Relaxed crystal structures

Sr3PI3 (I4132), relaxed in HSE06:
{"group": "I4_132", "cell": {"a": 13.015}, "sites": [["P", "8a", 0.125, 0.125, 0.125], ["Sr", "24g", 0.125, 0.1089, 0.3589], ["I", "24h", 0.125, 0.3781, 0.8719]]}

Sr2AlPN4 (I-4), relaxed in HSE06:
{"group": "I-4", "cell": {"a": 5.45, "c": 7.154}, "sites": [["P", "2a", 0, 0, 0], ["Al", "2c", 0, 0.5, 0.25], ["Sr", "2b", 0, 0, 0.5], ["Sr", "2d", 0, 0.5, 0.75], ["N", "8g", 0.1253, 0.2259, 0.123]]}

SrLaMgPN4 (I-4), relaxed in HSE06:
{"group": "I-4", "cell": {"a": 5.58, "c": 7.224}, "sites": [["P", "2a", 0, 0, 0], ["Mg", "2c", 0, 0.5, 0.25], ["Sr", "2b", 0, 0, 0.5], ["La", "2d", 0, 0.5, 0.75], ["N", "8g", 0.1526, 0.2023, 0.1224]]}

Li3SrCaPN4 (P21/m), relaxed in HSE06:
{"group": "P2_1/m", "cell": {"a": 5.964, "b": 6.876, "c": 5.654, "beta": 89.95}, "sites": [["Ca", "2a", 0, 0, 0], ["Sr", "2e", 0.4835, 0.25, 0.0513], ["P", "2e", 0.8177, 0.25, 0.629], ["N", "2e", 0.8127, 0.25, 0.3327], ["N", "2e", 0.0887, 0.25, 0.7259], ["N", "4f", 0.6881, 0.0489, 0.7332], ["Li", "2e", 0.8684, 0.75, 0.6114], ["Li", "4f", 0.3224, 0.0239, 0.6081]]}

Li3SrCaPN4 (P21), relaxed in HSE06:
{"group": "P2_1", "cell": {"a": 5.682, "b": 6.99, "c": 6.101, "beta": 91.94}, "sites": [["Li", "2a", 0.1028, 0, 0.2687], ["Li", "2a", 0.0894, 0.1723, 0.91], ["Li", "2a", 0.0842, 0.5379, 0.3909], ["Sr", "2a", 0.4507, 0.2763, 0.5308], ["Ca", "2a", 0.4266, 0.4892, 0.0197], ["P", "2a", 0.1464, 0.7901, 0.8097], ["N", "2a", 0.1461, 0.2927, 0.2032], ["N", "2a", 0.2387, 0.7854, 0.0775], ["N", "2a", 0.2516, 0.9876, 0.6936], ["N", "2a", 0.2405, 0.5914, 0.6844]]}

NaLi2SrCaPN4 (P21), relaxed in HSE06:
{"group": "P2_1", "cell": {"a": 5.808, "b": 7.104, "c": 6.151, "beta": 92.8}, "sites": [["Na", "2a", 0.1029, 0, 0.3254], ["Li", "2a", 0.0913, 0.1736, 0.95], ["Li", "2a", 0.1016, 0.5932, 0.3547], ["Sr", "2a", 0.4311, 0.3126, 0.5287], ["Ca", "2a", 0.4189, 0.5112, 0.0137], ["P", "2a", 0.1576, 0.8266, 0.8054], ["N", "2a", 0.1296, 0.3367, 0.2104], ["N", "2a", 0.2461, 0.8012, 0.0697], ["N", "2a", 0.2585, 1.0299, 0.709], ["N", "2a", 0.2587, 0.6425, 0.6666]]}

Li2SrCaCuPN4 (P21), relaxed in HSE06:
{"group": "P2_1", "cell": {"a": 5.847, "b": 7.199, "c": 5.887, "beta": 93.27}, "sites": [["Li", "2a", 0.0881, 0, 0.2922], ["Cu", "2a", 0.1648, 0.1738, 0.9328], ["Li", "2a", 0.0926, 0.5816, 0.364], ["Sr", "2a", 0.4462, 0.2956, 0.532], ["Ca", "2a", 0.4124, 0.5052, 0.0143], ["P", "2a", 0.154, 0.8082, 0.8145], ["N", "2a", 0.1317, 0.3185, 0.2008], ["N", "2a", 0.2555, 0.8013, 0.0879], ["N", "2a", 0.2503, 1.0045, 0.6925], ["N", "2a", 0.2413, 0.623, 0.674]]}

LiSrCaZnPN4 (P21), relaxed in r2SCAN:
{"group": "P2_1", "cell": {"a": 5.569, "b": 7.16, "c": 6.011, "beta": 91.65}, "sites": [["Li", "2a", 0.0853, 0, 0.3286], ["Zn", "2a", 0.0427, 0.148, 0.8452], ["Sr", "2a", 0.438, 0.2859, 0.5225], ["Ca", "2a", 0.444, 0.4909, 0.0143], ["P", "2a", 0.14, 0.7777, 0.8104], ["N", "2a", 0.1548, 0.263, 0.1675], ["N", "2a", 0.2476, 0.7818, 0.0867], ["N", "2a", 0.2375, 0.9755, 0.6853], ["N", "2a", 0.255, 0.596, 0.6865]]}

Li11Sr4Ca4CuP4N16 (P1), relaxed in HSE06:
{"group": "P1", "cell": {"a": 5.693, "b": 7.027, "c": 12.171, "alpha": 90, "beta": 92.09, "gamma": 90.1}, "sites": [["Cu", "1a", 0.1318, 0.1719, 0.4555], ["Li", "1a", 0.1008, 0.0001, 0.1339], ["Li", "1a", 0.0985, -0.0037, 0.6319], ["Li", "1a", 0.9043, 0.4924, 0.3621], ["Li", "1a", 0.8953, 0.5006, 0.8627], ["Li", "1a", 0.0879, 0.1748, 0.9547], ["Li", "1a", 0.9094, 0.6685, 0.0433], ["Li", "1a", 0.9096, 0.6592, 0.5418], ["Li", "1a", 0.0879, 0.5434, 0.1933], ["Li", "1a", 0.0863, 0.5457, 0.6942], ["Li", "1a", 0.9168, 0.0417, 0.3064], ["Li", "1a", 0.9158, 0.0366, 0.8047], ["Sr", "1a", 0.4496, 0.2781, 0.2659], ["Sr", "1a", 0.4492, 0.2766, 0.7663], ["Sr", "1a", 0.5538, 0.777, 0.2346], ["Sr", "1a", 0.5476, 0.7768, 0.7345], ["Ca", "1a", 0.4264, 0.4899, 0.0101], ["Ca", "1a", 0.4292, 0.4893, 0.5082], ["Ca", "1a", 0.5806, 0.9883, 0.4902], ["Ca", "1a", 0.5736, 0.9901, 0.9906], ["P", "1a", 0.146, 0.7873, 0.4057], ["P", "1a", 0.1461, 0.7908, 0.9054], ["P", "1a", 0.8535, 0.2913, 0.0958], ["P", "1a", 0.8502, 0.2914, 0.5969], ["N", "1a", 0.1456, 0.2938, 0.1016], ["N", "1a", 0.143, 0.2986, 0.6032], ["N", "1a", 0.855, 0.7879, 0.3979], ["N", "1a", 0.8539, 0.7935, 0.8984], ["N", "1a", 0.2382, 0.7846, 0.0398], ["N", "1a", 0.2385, 0.7799, 0.5398], ["N", "1a", 0.7618, 0.2887, 0.4627], ["N", "1a", 0.7598, 0.2867, 0.9614], ["N", "1a", 0.252, 0.9867, 0.348], ["N", "1a", 0.2512, 0.9878, 0.8477], ["N", "1a", 0.7499, 0.488, 0.154], ["N", "1a", 0.7469, 0.4872, 0.6558], ["N", "1a", 0.245, 0.5967, 0.3401], ["N", "1a", 0.2398, 0.5935, 0.8423], ["N", "1a", 0.7595, 0.0938, 0.1586], ["N", "1a", 0.7588, 0.0934, 0.6591]]}

Li8Sr3Ca3CuP3N12 (P21), relaxed in HSE06:
{"group": "P2_1", "cell": {"a": 8.167, "b": 7.042, "c": 13.137, "beta": 104.58}, "sites": [["Cu", "2a", 0.8199, 0.1683, 0.0926], ["Li", "2a", 0.1464, 0.1565, 0.7746], ["Li", "2a", 0.4731, 0.1682, 0.4419], ["Li", "2a", 0.0413, -0.0072, 0.2238], ["Li", "2a", 0.385, -0.0104, 0.8934], ["Li", "2a", 0.7192, 0.0004, 0.5578], ["Li", "2a", 0.1161, 0.5491, 0.2655], ["Li", "2a", 0.4522, 0.5422, 0.9314], ["Li", "2a", 0.7892, 0.5396, 0.6024], ["Sr", "2a", 0.3354, 0.277, 0.1949], ["Sr", "2a", 0.6716, 0.2753, 0.8609], ["Sr", "2a", 0.0053, 0.277, 0.5275], ["Ca", "2a", 0.9852, 0.486, 0.0292], ["Ca", "2a", 0.3226, 0.4872, 0.6994], ["Ca", "2a", 0.6528, 0.4901, 0.3664], ["P", "2a", 0.4203, 0.7919, 0.3869], ["P", "2a", 0.7542, 0.7848, 0.0562], ["P", "2a", 0.0919, 0.7906, 0.7183], ["N", "2a", 0.0128, 0.2982, 0.1877], ["N", "2a", 0.3547, 0.2861, 0.8532], ["N", "2a", 0.6857, 0.2953, 0.5207], ["N", "2a", 0.9635, 0.7758, 0.1165], ["N", "2a", 0.3022, 0.7879, 0.776], ["N", "2a", 0.631, 0.787, 0.446], ["N", "2a", 0.378, 0.9882, 0.3132], ["N", "2a", 0.7127, 0.9843, 0.9827], ["N", "2a", 0.0459, 0.9865, 0.6451], ["N", "2a", 0.3671, 0.5944, 0.3141], ["N", "2a", 0.7005, 0.5957, 0.9782], ["N", "2a", 0.037, 0.5934, 0.647]]}
